Relaxed surfaces of PaOI3 (C2/m)

Miller indices refer to the conventional cell with roughly a = 18.8 Å, b = 4.1 Å, c = 10.3 Å, beta = 118.7°. A slab's termination, or an adsorbate's site, needn't be the most stable one. Unless it was free, the lattice is the bulk crystal's, which may come from another functional.

A (20-1) slab (12 I, 4 O and 4 Pa atoms), relaxed in r2SCAN+rVV10:
20
Lattice="4.0877 0 0 2.0439 10.0759 0 0 0 30.5768" pbc="T T F"
I 4.088 9.763 7.71
I 2.044 6.433 9.058
I 4.088 2.814 9.527
Pa 2.044 0.592 10.458
O 2.044 9.896 10.793
O 4.088 8.537 11.301
Pa 2.044 7.764 11.634
I 4.088 5.546 12.561
I 2.044 1.905 13.049
I 2.044 8.669 14.384
I 4.088 3.807 16.193
I 2.044 0.495 17.528
I 2.044 6.929 18.015
Pa 4.088 4.712 18.943
O 2.044 3.938 19.276
O 4.088 2.579 19.784
Pa 2.044 1.808 20.119
I 2.044 9.662 21.049
I 4.088 6.043 21.519
I 2.044 2.713 22.867

A (30-1) slab (24 I, 8 O and 8 Pa atoms), relaxed in r2SCAN+rVV10:
40
Lattice="4.0877 0 0 0 27.4029 0 0 0 30.7586" pbc="T T F"
I 0 7.738 7.701
I 2.044 4.161 7.9
I 2.044 10.109 10.403
Pa 0 7.708 10.593
O 0 5.418 10.69
O 2.044 6.87 10.674
Pa 2.044 4.581 10.761
I 2.044 17.316 10.787
I 0 2.175 10.919
I 0 13.721 11.023
I 0 8.137 13.467
I 0 19.701 13.49
I 2.044 4.551 13.658
Pa 2.044 17.299 13.679
O 2.044 15.012 13.8
O 0 16.463 13.769
Pa 0 14.174 13.886
I 0 26.904 13.978
I 2.044 11.779 14.072
I 2.044 23.306 14.213
I 2.044 17.743 16.546
I 2.044 1.867 16.687
I 0 14.145 16.78
Pa 0 26.875 16.873
O 0 24.587 16.99
O 2.044 26.037 16.958
I 2.044 9.095 17.1
Pa 2.044 23.75 17.079
I 0 5.509 17.292
I 0 21.349 17.269
I 0 27.328 19.736
I 0 11.471 19.84
Pa 2.044 9.066 19.998
I 2.044 23.733 19.972
O 2.044 6.777 20.085
O 0 8.228 20.069
Pa 0 5.939 20.166
I 2.044 3.538 20.356
I 2.044 9.485 22.858
I 0 5.908 23.058

A (10-1) slab (18 I, 6 O and 6 Pa atoms), relaxed in r2SCAN+rVV10:
30
Lattice="4.0877 0 0 0 16.5511 0 0 0 32.0917" pbc="T T F"
I 0 11.063 7.763
I 2.044 14.702 7.778
Pa 0 13.223 9.69
O 2.044 12.723 10.364
I 2.044 8.822 10.581
I 0 15.634 11.297
O 0 11.769 11.457
Pa 2.044 11.269 12.136
I 2.044 2.341 12.88
I 0 5.941 12.869
I 0 9.819 14.05
I 2.044 13.414 14.078
Pa 2.044 4.506 14.803
O 0 4.022 15.493
I 0 0.155 15.722
I 2.044 6.951 16.37
O 2.044 3.083 16.598
Pa 0 2.6 17.289
I 0 10.243 18.013
I 2.044 13.837 18.042
I 2.044 1.164 19.223
I 0 4.764 19.212
Pa 0 12.387 19.955
O 2.044 11.888 20.635
I 2.044 8.023 20.795
I 0 14.834 21.51
O 0 10.933 21.728
Pa 2.044 10.433 22.402
I 0 8.955 24.314
I 2.044 12.593 24.329

A (001) slab (12 I, 4 O and 4 Pa atoms), relaxed in r2SCAN+rVV10:
20
Lattice="4.0877 0 0 -2.0439 9.4134 0 0 0 32.4477" pbc="T T F"
I 0 2.563 7.723
I 0 8.923 9.694
Pa 2.044 2.374 10.132
I 2.044 5.271 10.165
O 0 2.324 10.97
O 2.044 2.121 12.407
Pa 0 2.076 13.249
I 2.043 8.586 13.271
I 0 4.933 13.713
I 2.044 1.911 15.645
I 0 7.503 16.803
I 2.044 4.48 18.735
I 0.001 0.828 19.177
Pa 2.044 7.338 19.198
O 0 7.292 20.041
O 2.044 7.089 21.478
I 0 4.142 22.283
Pa 0 7.04 22.316
I 2.044 0.491 22.753
I 2.044 6.85 24.725

A (20-3) slab (18 I, 6 O and 6 Pa atoms), relaxed in r2SCAN+rVV10:
30
Lattice="4.0877 0 0 -2.0439 24.9716 0 0 0 29.4603" pbc="T T F"
I 0 5.633 7.952
I 2.044 2.057 8.598
Pa 2.044 4.53 10.101
O 0 4.152 10.85
I 2.044 7.197 11.224
I 2.044 14.362 11.217
I 0 0.441 11.797
I 0 10.779 11.773
O 2.044 3.498 12.146
Pa 0 3.122 12.899
Pa 0 13.212 13.342
O 2.044 12.815 14.082
I 0 5.579 14.426
I 0 22.939 14.414
I 0 15.855 14.514
I 2.044 9.116 14.946
I 2.044 2.033 15.046
I 2.044 19.393 15.034
O 0 12.157 15.379
Pa 2.044 11.76 16.119
Pa 2.044 21.849 16.561
O 0 21.473 17.314
I 2.044 14.192 17.688
I 2.044 24.531 17.664
I 0 10.61 18.243
I 0 17.775 18.236
O 2.044 20.82 18.61
Pa 0 20.441 19.359
I 0 22.914 20.862
I 2.044 19.338 21.508

A (40-1) slab (18 I, 6 O and 6 Pa atoms), relaxed in r2SCAN+rVV10:
30
Lattice="4.0877 0 0 2.0439 18.086 0 0 0 31.1038" pbc="T T F"
I 4.087 2.989 7.723
I 2.044 6.546 8.147
I 2.043 0.515 10.357
Pa 4.087 2.912 10.614
O 2.043 3.749 10.689
O 4.087 5.181 10.926
Pa 2.043 6.02 10.991
I 4.087 8.417 11.219
I 2.044 11.868 12.468
I 4.088 15.446 12.89
I 4.087 2.385 13.463
I 2.043 5.948 13.896
I 4.088 9.42 15.13
Pa 2.044 11.811 15.367
O 4.088 12.65 15.435
O 2.044 14.08 15.669
Pa 4.088 14.92 15.737
I 2.044 17.31 15.973
I 2.044 2.696 17.208
I 4.088 6.259 17.641
I 2.044 11.284 18.213
I 4.088 14.862 18.636
I 4.088 0.227 19.885
Pa 2.044 2.624 20.113
O 4.088 3.463 20.178
O 2.044 4.895 20.415
Pa 4.088 5.733 20.49
I 2.044 8.129 20.747
I 2.044 2.098 22.957
I 4.088 5.656 23.38

A (100) slab (12 I, 4 O and 4 Pa atoms), relaxed in r2SCAN+rVV10:
20
Lattice="4.0877 0 0 0 10.3118 0 0 0 30.6149" pbc="T T F"
I 0 3.17 7.76
I 2.044 10.01 8.803
I 2.044 6.067 9.857
Pa 0 1.649 10.223
O 2.044 2.333 10.711
O 0 3.49 11.586
Pa 2.044 4.187 12.063
I 0 10.093 12.441
I 0 6.173 13.411
I 2.044 2.729 14.578
I 2.044 8.835 16.037
I 0 5.391 17.204
I 0 1.471 18.174
Pa 2.044 7.377 18.552
O 0 8.074 19.028
O 2.044 9.231 19.904
Pa 0 9.915 20.392
I 2.044 5.497 20.758
I 2.044 1.554 21.812
I 0 8.394 22.855

A (101) slab (24 I, 8 O and 8 Pa atoms), relaxed in r2SCAN+rVV10:
40
Lattice="4.0877 0 0 0 25.4485 0 0 0 33.1461" pbc="T T F"
I 0 15.044 7.755
I 2.044 18.429 9.119
Pa 2.044 15.7 10.081
I 2.044 12.865 10.675
O 0 15.927 10.886
I 2.044 6.732 11.233
O 2.044 16.33 12.277
I 0 19.421 12.607
I 0 9.934 12.915
Pa 0 16.564 13.09
Pa 0 7.126 13.617
I 0 4.242 13.871
I 0 13.856 14.147
I 0 23.344 14.058
O 2.044 7.264 14.445
I 2.044 17.216 15.389
I 2.044 1.104 15.729
O 0 7.51 15.878
I 2.044 10.532 16.441
Pa 2.044 23.749 16.439
Pa 2.044 7.649 16.707
I 2.044 20.866 16.705
O 0 23.887 17.268
I 2.044 4.845 17.417
I 2.044 14.181 17.757
O 2.044 24.133 18.701
I 0 17.542 18.999
I 0 8.054 19.088
I 0 1.707 19.275
Pa 0 24.272 19.529
Pa 0 14.834 20.056
I 0 21.463 20.231
I 0 11.977 20.539
O 2.044 15.067 20.869
I 2.044 24.665 21.913
O 0 15.47 22.261
I 2.044 18.532 22.472
Pa 2.044 15.698 23.065
I 2.044 12.969 24.027
I 0 16.354 25.391
